Relaxed structures from a DFT study of the C vacancy at the Si core of the basal 30° Shockley partial in SiC (P63mc)

They can include metastable forms and reference structures, such as a clean host or a free molecule. Learned potentials proposed many of the starting structures, and made any amorphous part.

The defect in the dipole's cell (C447Si448, charge +1, net moment 1 μB), relaxed in r2SCAN:
895
Lattice="19.1785 -20.1684 -0.681 18.2296 20.1684 0.7312 0 0 12.3107" pbc="T T T"
C 20.73 -0.31 0.025
Si 11.87 0.265 0.047
Si 17.152 0.311 0.036
Si 20.827 -2.198 0.138
C 15.401 -0.33 0.09
C 17.261 -17.959 0.191
Si 20.831 -17.333 0.192
C 20.883 -15.443 0.247
C 20.901 -5.352 0.242
Si 19.108 -4.728 0.23
C 19.061 -2.832 0.162
C 24.444 -2.799 0.185
Si 15.495 -2.218 0.196
Si 26.216 -2.144 0.195
C 15.548 -15.436 0.291
Si 19.111 -14.809 0.26
C 19.139 -12.914 0.292
C 24.5 -12.929 0.311
Si 15.584 -12.287 0.33
Si 20.924 -12.29 0.291
C 15.591 -10.403 0.329
C 20.931 -10.398 0.301
Si 17.369 -9.771 0.304
Si 22.713 -9.765 0.32
C 17.362 -7.879 0.285
C 22.707 -7.862 0.314
Si 15.583 -7.259 0.301
Si 20.919 -7.244 0.282
C 15.564 -5.374 0.273
C 26.28 -5.307 0.345
Si 13.783 -4.754 0.313
Si 24.473 -4.699 0.272
C 13.745 -2.861 0.277
Si 10.249 -2.317 0.337
C 13.803 -12.905 0.373
C 10.256 -10.388 0.433
C 26.287 -10.407 0.378
Si 12.036 -9.771 0.381
Si 28.07 -9.777 0.442
C 12.033 -7.89 0.36
Si 10.252 -7.282 0.42
Si 26.283 -7.224 0.381
C 10.249 -5.411 0.423
C 28.066 -7.863 0.462
Si 8.478 -4.783 0.496
Si 29.899 -4.749 0.497
C 8.485 -2.905 0.534
C 29.955 -2.86 0.515
C 31.677 -5.365 0.576
Si 4.994 -2.221 0.647
Si 8.664 0.248 0.59
C 3.214 -2.844 0.66
Si 31.759 -2.222 0.654
C 5.067 -0.327 0.745
C 31.851 -0.325 0.827
Si 3.318 0.312 0.772
Si 30.117 0.277 0.831
Si 35.407 0.321 0.832
C 3.42 2.202 0.87
Si 7.048 2.786 0.935
C 8.846 2.114 0.987
Si 33.736 2.847 0.966
C 7.088 4.683 0.993
Si 5.301 5.336 0.961
Si 7.11 7.856 1.036
C 30.183 2.182 1.074
Si 10.698 5.293 1.119
Si 32.015 5.374 1.083
C 10.69 7.209 1.119
Si 28.481 2.975 1.176
C 28.493 4.825 1.181
C 26.709 7.298 1.242
Si 12.473 7.848 1.201
Si 28.487 7.91 1.182
C 12.465 9.75 1.209
Si 24.925 10.403 1.232
C 24.927 12.283 1.225
Si 12.476 12.908 1.234
C 25.011 2.255 1.341
C 12.499 4.682 1.257
C 23.187 4.752 1.334
Si 16.08 5.348 1.329
Si 21.407 5.373 1.35
Si 26.71 5.423 1.257
C 16.054 7.245 1.282
C 21.386 7.264 1.313
Si 17.829 7.875 1.304
Si 23.154 7.898 1.29
C 17.818 9.764 1.29
C 23.149 9.777 1.269
Si 14.25 10.383 1.255
Si 19.596 10.399 1.292
C 14.255 12.285 1.272
C 19.601 12.293 1.297
Si 17.826 12.913 1.303
Si 23.156 12.91 1.27
C 17.848 14.804 1.331
C 23.171 14.793 1.299
Si 16.078 15.435 1.326
Si 21.407 15.432 1.333
C 14.344 2.189 1.425
C 19.714 2.215 1.437
Si 12.526 2.784 1.354
Si 17.922 2.837 1.432
Si 23.23 2.866 1.389
C 17.869 4.725 1.362
C 16.123 17.332 1.387
Si 17.916 17.963 1.408
Si 19.818 0.321 1.544
Si 25.127 0.366 1.49
C 17.987 19.858 1.49
C 18.069 -0.321 1.58
C 23.389 -0.294 1.554
Si 14.456 0.298 1.603
C 19.924 -17.959 1.717
Si 18.162 -17.327 1.737
C 16.399 -2.845 1.734
C 21.744 -2.819 1.698
Si 18.156 -2.209 1.689
Si 23.516 -2.181 1.695
C 12.666 -0.351 1.695
C 18.211 -15.439 1.794
Si 16.445 -14.803 1.828
Si 21.79 -14.816 1.796
C 21.817 -12.917 1.827
Si 18.251 -12.289 1.836
Si 23.605 -12.296 1.848
C 18.259 -10.401 1.841
Si 20.038 -9.768 1.837
C 14.695 -7.879 1.849
C 20.032 -7.871 1.823
Si 18.248 -7.252 1.817
C 18.228 -5.364 1.781
C 23.586 -5.333 1.815
Si 16.443 -4.738 1.794
Si 21.786 -4.717 1.775
C 27.2 -2.731 1.797
Si 12.83 -2.233 1.809
C 16.469 -12.912 1.859
Si 12.923 -12.269 1.922
C 12.927 -10.395 1.912
C 23.609 -10.398 1.865
Si 14.702 -9.768 1.87
Si 25.392 -9.765 1.908
C 25.388 -7.851 1.912
Si 12.913 -7.263 1.886
Si 23.598 -7.232 1.856
C 12.895 -5.377 1.869
Si 11.114 -4.756 1.945
Si 27.186 -4.684 1.889
Si 9.363 -9.77 1.98
C 9.361 -7.895 1.965
Si 7.588 -7.273 2.024
Si 28.965 -7.239 2.018
C 7.596 -5.398 2.045
C 28.974 -5.325 2.021
C 11.068 -2.83 1.951
Si 29.041 -2.27 1.999
Si 5.836 -4.748 2.103
Si 32.578 -4.727 2.141
Si 7.663 -2.258 2.116
C 5.872 -2.855 2.16
C 32.616 -2.825 2.206
Si 2.342 -2.208 2.209
C 7.823 -0.367 2.193
Si 34.42 -2.202 2.25
C 2.409 -0.313 2.288
Si 0.657 0.319 2.31
Si 6.021 0.287 2.274
C 34.486 -0.304 2.357
Si 32.727 0.339 2.387
C 6.122 2.174 2.442
Si 4.34 2.819 2.426
Si 27.86 0.537 2.546
C 32.833 2.222 2.499
C 4.391 4.712 2.485
Si 9.78 2.725 2.618
Si 31.089 2.866 2.593
C 9.791 4.644 2.623
C 31.119 4.75 2.626
Si 8 5.306 2.556
C 8.007 7.219 2.58
Si 9.792 7.844 2.647
C 27.631 2.387 2.732
Si 29.368 5.431 2.71
C 29.375 7.302 2.713
C 9.787 9.752 2.672
Si 11.569 10.386 2.738
Si 25.856 2.918 2.849
C 25.831 4.792 2.815
Si 13.397 5.327 2.798
C 13.376 7.229 2.757
C 24.044 7.283 2.828
Si 15.155 7.864 2.809
Si 20.494 7.885 2.849
Si 25.815 7.91 2.785
C 15.143 9.758 2.803
C 20.485 9.771 2.83
C 25.814 9.781 2.763
Si 16.925 10.393 2.826
Si 22.261 10.404 2.812
C 11.569 12.296 2.759
C 16.929 12.291 2.837
C 22.265 12.292 2.811
Si 15.151 12.912 2.821
Si 20.493 12.915 2.837
C 15.172 14.807 2.849
C 11.608 2.135 2.896
C 22.364 2.229 2.944
C 15.194 4.712 2.868
C 20.531 4.736 2.9
Si 18.748 5.361 2.894
Si 24.055 5.399 2.856
C 18.723 7.255 2.851
C 20.512 14.802 2.866
Si 18.745 15.436 2.88
C 18.787 17.33 2.936
C 26.15 -0.242 3.037
C 17.043 2.206 2.98
Si 15.242 2.823 2.952
Si 20.582 2.848 2.962
C 15.41 -0.334 3.134
C 20.715 -0.311 3.101
Si 17.156 0.31 3.093
Si 22.463 0.336 3.061
C 19.058 -2.833 3.241
Si 20.823 -2.198 3.216
C 17.259 -17.955 3.265
Si 20.832 -17.333 3.268
C 20.884 -15.443 3.325
Si 19.111 -14.808 3.338
C 15.565 -5.374 3.348
C 20.9 -5.353 3.32
Si 19.107 -4.728 3.309
C 13.746 -2.866 3.334
C 24.467 -2.783 3.261
Si 15.495 -2.222 3.26
Si 26.257 -2.121 3.292
Si 11.794 0.254 3.296
C 15.547 -15.431 3.367
C 13.804 -12.899 3.45
C 19.139 -12.913 3.37
C 24.498 -12.925 3.388
Si 15.584 -12.284 3.406
Si 20.924 -12.29 3.368
C 15.592 -10.402 3.403
C 20.931 -10.398 3.379
Si 17.369 -9.77 3.38
Si 22.713 -9.765 3.398
C 12.033 -7.889 3.437
C 17.363 -7.878 3.361
C 22.706 -7.863 3.391
Si 15.583 -7.259 3.378
Si 20.919 -7.244 3.36
C 26.285 -5.302 3.426
Si 13.784 -4.756 3.386
Si 24.482 -4.69 3.351
C 10.256 -10.384 3.512
C 26.287 -10.406 3.456
Si 12.036 -9.769 3.457
Si 28.07 -9.774 3.52
C 28.067 -7.858 3.541
Si 10.252 -7.283 3.489
Si 26.284 -7.219 3.46
C 10.247 -5.414 3.493
Si 8.475 -4.788 3.585
Si 29.878 -4.692 3.589
C 8.473 -2.916 3.645
C 29.895 -2.735 3.624
Si 10.229 -2.315 3.598
C 31.656 -5.336 3.654
C 3.215 -2.843 3.731
Si 4.996 -2.221 3.716
Si 31.713 -2.163 3.734
C 5.076 -0.326 3.788
Si 3.323 0.312 3.829
Si 8.592 0.262 3.839
C 31.729 -0.262 3.874
Si 35.404 0.325 3.902
C 3.422 2.202 3.944
Si 29.959 0.474 4.048
Si 7.034 2.801 4.02
Si 33.734 2.853 4.041
Si 5.298 5.341 4.04
C 8.811 2.138 4.083
C 7.08 4.694 4.072
Si 7.11 7.856 4.114
C 10.218 -0.506 4.16
C 30.192 2.313 4.154
Si 10.7 5.294 4.194
Si 32.016 5.382 4.159
C 10.691 7.21 4.195
Si 28.462 2.983 4.263
C 12.505 4.687 4.328
C 28.478 4.837 4.266
Si 26.703 5.434 4.335
C 26.705 7.306 4.32
Si 12.474 7.849 4.279
Si 28.484 7.916 4.261
C 12.464 9.752 4.287
C 23.149 9.779 4.346
Si 14.247 10.389 4.333
Si 24.925 10.404 4.309
C 14.247 12.296 4.35
C 24.928 12.285 4.302
Si 12.465 12.924 4.312
Si 23.157 12.911 4.346
C 25.005 2.261 4.41
Si 12.539 2.795 4.426
C 17.868 4.724 4.44
C 23.185 4.755 4.41
Si 16.078 5.347 4.407
Si 21.406 5.374 4.427
C 16.053 7.244 4.36
C 21.385 7.266 4.391
Si 17.828 7.875 4.382
Si 23.153 7.9 4.367
C 17.817 9.765 4.368
Si 19.596 10.399 4.37
C 19.6 12.293 4.375
Si 17.825 12.915 4.381
C 17.847 14.806 4.409
C 23.171 14.794 4.372
Si 16.076 15.439 4.403
Si 21.407 15.432 4.408
Si 25.137 0.372 4.528
C 14.361 2.191 4.497
C 19.711 2.215 4.515
Si 17.919 2.835 4.511
Si 23.228 2.868 4.461
C 16.12 17.336 4.46
Si 17.914 17.964 4.484
C 23.385 -0.289 4.597
Si 19.806 0.32 4.621
C 17.984 19.86 4.565
C 18.05 -0.32 4.66
Si 14.541 0.297 4.665
C 19.926 -17.96 4.793
Si 18.162 -17.328 4.813
C 16.388 -2.842 4.813
C 21.744 -2.819 4.771
Si 18.148 -2.209 4.766
Si 23.514 -2.175 4.764
C 12.85 -0.366 4.752
C 18.211 -15.439 4.871
Si 16.444 -14.802 4.907
Si 21.787 -14.812 4.874
C 16.467 -12.91 4.938
C 21.815 -12.914 4.905
Si 18.25 -12.288 4.914
Si 23.605 -12.296 4.926
C 18.259 -10.401 4.919
C 23.609 -10.398 4.943
Si 14.708 -9.773 4.948
Si 20.038 -9.768 4.915
C 14.706 -7.891 4.927
C 20.03 -7.871 4.901
Si 18.247 -7.251 4.895
Si 23.598 -7.232 4.932
C 12.929 -5.417 4.947
C 18.225 -5.363 4.859
C 23.587 -5.334 4.888
Si 16.438 -4.736 4.872
Si 21.787 -4.717 4.85
C 27.194 -2.732 4.896
Si 12.876 -2.26 4.883
Si 12.924 -12.266 5.001
C 12.929 -10.392 4.99
Si 25.393 -9.764 4.985
C 9.364 -7.887 5.044
C 25.388 -7.85 4.989
Si 12.93 -7.283 4.964
Si 11.154 -4.835 5.019
Si 27.185 -4.661 4.975
C 11.168 -3.007 5.021
Si 9.364 -9.765 5.06
Si 7.587 -7.275 5.104
Si 28.965 -7.226 5.094
C 7.588 -5.403 5.126
C 28.972 -5.309 5.103
Si 5.826 -4.754 5.182
Si 32.573 -4.714 5.214
C 5.84 -2.868 5.24
Si 7.6 -2.25 5.197
Si 29.001 -2.128 5.201
C 32.61 -2.809 5.265
Si 2.349 -2.208 5.286
Si 34.414 -2.196 5.319
C 7.612 -0.357 5.293
C 2.427 -0.313 5.363
C 34.479 -0.299 5.412
Si 0.664 0.318 5.384
Si 5.925 0.303 5.365
Si 32.719 0.35 5.445
C 6.097 2.188 5.522
Si 4.33 2.831 5.506
C 29.129 -0.251 5.552
C 32.832 2.232 5.573
C 4.385 4.72 5.563
Si 8.002 5.307 5.633
Si 9.799 2.738 5.685
Si 31.095 2.898 5.674
C 9.797 4.651 5.699
C 31.124 4.774 5.712
C 8.008 7.22 5.658
Si 9.793 7.845 5.725
C 9.787 9.753 5.749
C 27.587 2.386 5.802
Si 29.369 5.441 5.785
C 13.375 7.227 5.835
C 29.376 7.31 5.791
C 25.815 9.785 5.842
Si 11.569 10.39 5.815
C 11.567 12.302 5.837
C 10.244 -0.514 5.9
Si 25.833 2.94 5.921
C 15.192 4.712 5.949
C 25.819 4.806 5.893
Si 13.395 5.324 5.879
Si 24.048 5.406 5.934
C 18.723 7.255 5.928
C 24.041 7.288 5.906
Si 15.154 7.864 5.886
Si 20.494 7.886 5.927
Si 25.814 7.913 5.864
C 15.142 9.759 5.879
C 20.486 9.772 5.908
Si 16.924 10.394 5.903
Si 22.261 10.405 5.89
C 16.927 12.293 5.914
C 22.266 12.294 5.889
Si 15.148 12.917 5.899
Si 20.493 12.916 5.914
C 15.168 14.813 5.924
C 20.514 14.804 5.943
C 11.639 2.154 5.956
C 22.368 2.229 6.021
Si 15.239 2.822 6.033
Si 20.583 2.847 6.039
C 20.532 4.736 5.978
Si 18.748 5.36 5.971
Si 18.746 15.437 5.957
C 18.79 17.332 6.012
C 25.946 -0.285 6.081
Si 22.469 0.336 6.127
C 17.041 2.206 6.062
C 15.402 -0.33 6.245
C 20.72 -0.312 6.173
Si 11.87 0.265 6.203
Si 17.153 0.311 6.191
Si 27.57 0.571 6.179
C 17.259 -17.956 6.342
Si 20.83 -17.333 6.347
C 19.058 -2.833 6.316
C 24.434 -2.802 6.343
Si 20.823 -2.2 6.291
C 15.547 -15.432 6.447
C 20.883 -15.443 6.403
Si 19.11 -14.809 6.416
C 19.138 -12.914 6.448
Si 20.924 -12.29 6.446
C 17.363 -7.878 6.441
Si 20.919 -7.245 6.437
C 15.564 -5.374 6.429
C 20.9 -5.353 6.396
Si 19.107 -4.728 6.385
Si 24.472 -4.699 6.43
C 13.745 -2.861 6.433
Si 15.495 -2.218 6.351
Si 26.205 -2.14 6.357
C 13.805 -12.896 6.532
C 24.5 -12.928 6.466
Si 15.585 -12.284 6.487
C 15.593 -10.401 6.484
C 20.931 -10.398 6.457
C 26.288 -10.405 6.533
Si 12.036 -9.77 6.538
Si 17.369 -9.77 6.459
Si 22.713 -9.765 6.475
C 12.033 -7.89 6.516
C 22.707 -7.862 6.468
Si 15.583 -7.259 6.456
Si 26.283 -7.217 6.538
C 26.28 -5.302 6.504
Si 13.783 -4.754 6.469
Si 10.249 -2.317 6.493
C 10.256 -10.386 6.591
Si 28.07 -9.772 6.596
C 28.067 -7.855 6.616
Si 10.252 -7.282 6.576
C 10.249 -5.411 6.579
C 31.669 -5.346 6.731
Si 8.478 -4.783 6.651
Si 29.892 -4.698 6.675
C 8.485 -2.905 6.69
C 29.931 -2.796 6.72
Si 8.665 0.248 6.745
C 3.214 -2.844 6.814
Si 4.994 -2.221 6.802
Si 31.743 -2.187 6.82
C 5.066 -0.327 6.9
Si 3.317 0.312 6.926
C 31.863 -0.292 6.977
Si 35.399 0.324 6.974
C 3.419 2.202 7.024
Si 30.136 0.356 7.075
C 8.846 2.114 7.143
Si 7.048 2.786 7.09
Si 33.735 2.85 7.118
C 7.088 4.684 7.148
Si 5.301 5.336 7.117
C 30.197 2.251 7.2
Si 32.018 5.388 7.242
Si 7.111 7.857 7.191
Si 28.477 2.983 7.322
C 28.488 4.835 7.336
Si 10.699 5.294 7.274
C 10.69 7.209 7.274
Si 28.485 7.913 7.34
C 12.499 4.682 7.412
Si 26.707 5.429 7.411
C 16.054 7.245 7.437
C 26.707 7.303 7.397
Si 12.473 7.85 7.356
Si 23.153 7.9 7.446
C 12.464 9.753 7.363
C 17.817 9.766 7.445
C 23.149 9.779 7.425
Si 14.248 10.388 7.41
Si 19.596 10.4 7.447
Si 24.925 10.404 7.389
C 14.25 12.292 7.427
C 24.927 12.283 7.381
Si 12.471 12.923 7.39
Si 23.156 12.911 7.426
C 25.002 2.254 7.493
Si 12.526 2.784 7.509
Si 23.226 2.868 7.543
C 17.869 4.725 7.517
C 23.184 4.754 7.489
Si 16.08 5.348 7.484
Si 21.405 5.374 7.506
C 21.385 7.265 7.469
Si 17.829 7.876 7.459
C 19.6 12.294 7.452
Si 17.825 12.916 7.457
C 17.846 14.807 7.485
C 23.171 14.793 7.454
Si 16.075 15.44 7.478
Si 21.407 15.432 7.487
C 16.117 17.338 7.533
Si 25.073 0.355 7.622
C 14.344 2.189 7.58
C 19.715 2.215 7.593
Si 17.923 2.836 7.588
Si 17.912 17.965 7.558
C 17.982 19.86 7.635
C 18.07 -0.321 7.736
C 23.349 -0.299 7.7
Si 19.819 0.321 7.7
Si 18.156 -2.21 7.844
Si 23.502 -2.184 7.848
Si 14.457 0.298 7.758
C 19.922 -17.96 7.871
Si 18.161 -17.329 7.891
C 18.21 -15.441 7.95
C 18.228 -5.364 7.937
Si 16.444 -4.738 7.95
Si 21.783 -4.719 7.93
C 16.399 -2.845 7.89
C 21.734 -2.824 7.853
C 12.667 -0.351 7.851
Si 16.444 -14.805 7.985
Si 21.79 -14.816 7.951
C 16.468 -12.913 8.016
C 21.816 -12.917 7.982
Si 18.25 -12.289 7.992
Si 23.605 -12.296 8.003
C 18.259 -10.402 7.996
C 23.609 -10.398 8.02
Si 14.702 -9.769 8.026
Si 20.038 -9.768 7.993
C 14.695 -7.879 8.005
C 20.032 -7.872 7.979
Si 12.913 -7.263 8.042
Si 18.248 -7.252 7.972
Si 23.597 -7.234 8.011
C 12.895 -5.378 8.025
C 23.583 -5.337 7.97
Si 27.189 -4.661 8.048
C 27.205 -2.724 7.964
Si 12.83 -2.233 7.964
Si 12.922 -12.272 8.081
C 12.927 -10.397 8.069
Si 9.363 -9.77 8.137
Si 25.392 -9.765 8.062
C 9.361 -7.896 8.121
C 25.387 -7.852 8.066
Si 11.114 -4.756 8.101
C 11.068 -2.83 8.107
Si 7.588 -7.273 8.18
Si 28.965 -7.231 8.172
C 7.596 -5.398 8.201
C 28.973 -5.322 8.181
Si 5.836 -4.748 8.259
Si 32.58 -4.725 8.294
C 5.872 -2.855 8.315
Si 7.663 -2.258 8.271
Si 29.046 -2.164 8.268
C 7.822 -0.367 8.349
C 32.626 -2.826 8.354
Si 2.341 -2.208 8.363
Si 34.427 -2.202 8.403
C 2.407 -0.313 8.441
Si 6.02 0.287 8.429
C 34.512 -0.307 8.507
Si 0.654 0.319 8.461
Si 32.762 0.331 8.541
Si 27.634 0.555 8.528
C 29.27 -0.298 8.602
C 6.121 2.174 8.597
Si 4.34 2.818 8.581
C 4.391 4.712 8.64
C 32.84 2.219 8.653
Si 31.093 2.867 8.736
Si 8 5.306 8.711
C 8.007 7.219 8.735
Si 9.78 2.725 8.773
C 9.791 4.644 8.778
C 31.122 4.751 8.785
Si 9.792 7.845 8.802
C 9.787 9.752 8.825
C 27.623 2.371 8.888
Si 29.367 5.421 8.868
C 13.376 7.229 8.911
C 29.374 7.297 8.871
Si 25.816 7.908 8.942
C 25.814 9.78 8.92
Si 11.569 10.388 8.892
C 11.568 12.298 8.913
Si 25.854 2.924 9.001
C 15.194 4.712 9.023
C 25.829 4.794 8.968
Si 13.397 5.327 8.953
Si 18.748 5.36 9.049
Si 24.054 5.4 9.011
C 18.723 7.255 9.006
C 24.043 7.284 8.983
Si 15.155 7.864 8.963
Si 20.494 7.885 9.005
C 15.144 9.758 8.956
C 20.485 9.771 8.986
Si 16.925 10.393 8.981
Si 22.261 10.404 8.968
C 16.93 12.291 8.992
C 22.265 12.292 8.967
Si 15.152 12.913 8.976
Si 20.493 12.916 8.992
C 15.175 14.808 9.003
C 20.512 14.803 9.02
Si 18.745 15.436 9.034
C 11.608 2.135 9.051
C 17.044 2.205 9.136
C 22.367 2.229 9.103
Si 15.243 2.823 9.108
Si 20.583 2.847 9.119
C 20.532 4.735 9.057
C 18.786 17.331 9.088
C 26.065 -0.249 9.177
Si 17.158 0.31 9.25
Si 22.462 0.336 9.223
C 15.411 -0.334 9.29
C 20.716 -0.312 9.263
C 17.263 -17.959 9.423
Si 20.831 -17.334 9.423
C 19.057 -2.833 9.398
C 24.451 -2.791 9.416
Si 15.496 -2.222 9.416
Si 20.821 -2.2 9.373
Si 26.234 -2.125 9.431
C 15.548 -15.438 9.526
C 20.884 -15.444 9.48
Si 19.111 -14.81 9.493
C 19.139 -12.915 9.525
C 24.498 -12.926 9.544
Si 20.924 -12.291 9.523
C 20.931 -10.399 9.534
Si 17.368 -9.772 9.536
C 17.363 -7.879 9.517
C 22.706 -7.864 9.547
Si 15.583 -7.26 9.534
Si 20.918 -7.245 9.516
C 15.565 -5.375 9.503
C 20.899 -5.354 9.476
Si 13.784 -4.756 9.541
Si 19.107 -4.728 9.465
Si 24.478 -4.695 9.505
C 13.746 -2.866 9.49
Si 11.794 0.254 9.451
C 13.803 -12.91 9.61
Si 15.583 -12.289 9.563
C 15.591 -10.405 9.559
C 26.286 -10.408 9.611
Si 12.036 -9.771 9.613
Si 22.713 -9.766 9.553
C 12.033 -7.891 9.593
Si 10.252 -7.284 9.644
Si 26.284 -7.22 9.613
C 10.247 -5.414 9.649
C 26.282 -5.306 9.578
C 10.256 -10.388 9.668
Si 28.069 -9.777 9.673
C 28.065 -7.864 9.692
Si 8.475 -4.788 9.74
C 31.672 -5.357 9.809
Si 29.894 -4.717 9.751
C 8.473 -2.915 9.8
C 29.937 -2.819 9.803
Si 10.229 -2.315 9.753
C 3.213 -2.843 9.886
Si 4.995 -2.221 9.871
Si 31.748 -2.198 9.901
C 5.075 -0.326 9.943
Si 3.321 0.311 9.984
Si 8.592 0.262 9.994
C 31.861 -0.302 10.068
Si 30.115 0.346 10.131
Si 35.415 0.32 10.06
C 3.421 2.201 10.099
C 8.81 2.138 10.239
Si 7.034 2.801 10.175
Si 33.737 2.844 10.196
C 7.08 4.694 10.227
Si 5.298 5.341 10.195
C 10.218 -0.506 10.315
C 30.206 2.229 10.279
Si 10.7 5.294 10.348
Si 32.015 5.368 10.318
C 10.691 7.209 10.35
Si 7.11 7.855 10.269
Si 28.479 2.921 10.412
C 28.485 4.795 10.421
Si 12.474 7.848 10.433
Si 28.486 7.91 10.417
C 12.465 9.75 10.44
C 12.504 4.687 10.483
Si 26.712 5.417 10.489
C 16.053 7.244 10.515
C 21.386 7.265 10.546
C 26.71 7.294 10.475
Si 17.829 7.874 10.537
Si 23.154 7.898 10.523
C 17.818 9.764 10.523
C 23.149 9.777 10.502
Si 14.249 10.385 10.488
Si 19.596 10.399 10.525
Si 24.925 10.403 10.465
C 14.253 12.288 10.505
C 19.602 12.292 10.53
C 24.927 12.284 10.458
Si 12.473 12.914 10.467
Si 17.827 12.913 10.536
Si 23.156 12.911 10.501
C 23.171 14.794 10.527
C 25.013 2.264 10.57
Si 12.539 2.794 10.581
Si 23.232 2.867 10.619
C 17.868 4.724 10.596
C 23.187 4.753 10.566
Si 16.078 5.346 10.562
Si 21.407 5.374 10.583
C 17.85 14.804 10.563
Si 16.08 15.435 10.557
Si 21.406 15.432 10.563
C 16.128 17.332 10.614
Si 17.918 17.962 10.639
Si 25.147 0.379 10.693
C 14.361 2.191 10.652
C 19.712 2.215 10.672
Si 17.92 2.834 10.667
C 17.992 19.858 10.722
C 18.053 -0.32 10.818
C 23.398 -0.289 10.771
Si 14.541 0.297 10.82
Si 19.81 0.32 10.782
C 19.927 -17.962 10.95
C 21.743 -2.819 10.928
Si 18.149 -2.208 10.923
Si 23.514 -2.177 10.92
C 12.85 -0.366 10.907
Si 18.163 -17.33 10.971
C 18.212 -15.441 11.028
Si 21.787 -14.813 11.029
C 18.225 -5.363 11.015
C 23.585 -5.336 11.045
Si 16.439 -4.736 11.028
Si 21.786 -4.717 11.006
C 16.389 -2.841 10.969
C 27.195 -2.741 11.042
Si 12.876 -2.26 11.038
Si 16.445 -14.805 11.063
C 16.469 -12.913 11.093
C 21.815 -12.915 11.061
Si 18.251 -12.289 11.07
Si 23.604 -12.297 11.081
C 12.927 -10.396 11.145
C 18.258 -10.402 11.074
C 23.609 -10.398 11.099
Si 14.707 -9.775 11.104
Si 20.038 -9.768 11.071
Si 25.393 -9.766 11.14
C 14.706 -7.893 11.082
C 20.03 -7.872 11.057
C 25.388 -7.852 11.143
Si 12.93 -7.284 11.119
Si 18.246 -7.252 11.05
Si 23.597 -7.234 11.087
C 12.929 -5.417 11.102
Si 27.185 -4.674 11.121
Si 12.922 -12.272 11.156
Si 9.364 -9.767 11.214
C 9.363 -7.888 11.199
Si 28.962 -7.245 11.246
Si 11.154 -4.835 11.175
C 11.168 -3.007 11.176
Si 7.586 -7.275 11.259
C 7.588 -5.403 11.281
C 28.968 -5.342 11.253
Si 5.826 -4.755 11.337
Si 29.019 -2.183 11.314
Si 32.586 -4.737 11.369
C 5.84 -2.869 11.395
C 32.639 -2.839 11.429
Si 7.6 -2.25 11.353
Si 2.349 -2.209 11.442
C 7.611 -0.357 11.449
Si 34.434 -2.208 11.48
C 2.428 -0.313 11.52
Si 0.666 0.317 11.543
Si 5.924 0.303 11.52
C 29.17 -0.3 11.617
C 34.514 -0.312 11.588
Si 32.766 0.324 11.606
C 6.097 2.188 11.677
C 32.842 2.208 11.736
Si 4.329 2.83 11.661
C 4.385 4.719 11.718
Si 9.799 2.738 11.84
Si 31.095 2.838 11.812
Si 8.002 5.307 11.788
C 8.007 7.219 11.813
C 9.797 4.651 11.854
C 31.118 4.73 11.87
Si 29.369 5.42 11.935
C 29.377 7.295 11.944
Si 9.793 7.843 11.88
C 9.786 9.75 11.904
C 27.607 2.343 11.979
C 25.83 4.792 12.049
Si 13.395 5.323 12.034
C 13.375 7.227 11.99
Si 15.155 7.862 12.041
Si 25.818 7.907 12.018
C 15.144 9.756 12.034
C 25.816 9.781 11.997
Si 11.57 10.384 11.969
Si 22.261 10.404 12.045
C 11.569 12.293 11.991
C 22.267 12.293 12.044
C 10.243 -0.514 12.055
C 11.639 2.154 12.111
Si 25.848 2.923 12.083
C 15.192 4.712 12.104
C 20.534 4.735 12.133
Si 18.749 5.36 12.126
Si 24.055 5.4 12.089
C 18.723 7.254 12.084
C 24.045 7.283 12.061
Si 20.495 7.885 12.082
C 20.486 9.771 12.063
Si 16.926 10.391 12.058
C 16.931 12.288 12.069
Si 15.154 12.909 12.053
Si 20.494 12.916 12.07
C 15.179 14.802 12.081
C 20.514 14.803 12.098
Si 18.747 15.436 12.113
C 17.041 2.206 12.218
C 22.372 2.229 12.179
Si 15.239 2.822 12.188
Si 20.586 2.847 12.195
C 18.791 17.331 12.169
C 26.019 -0.271 12.274
Si 22.484 0.337 12.292
Si 27.668 0.531 12.351
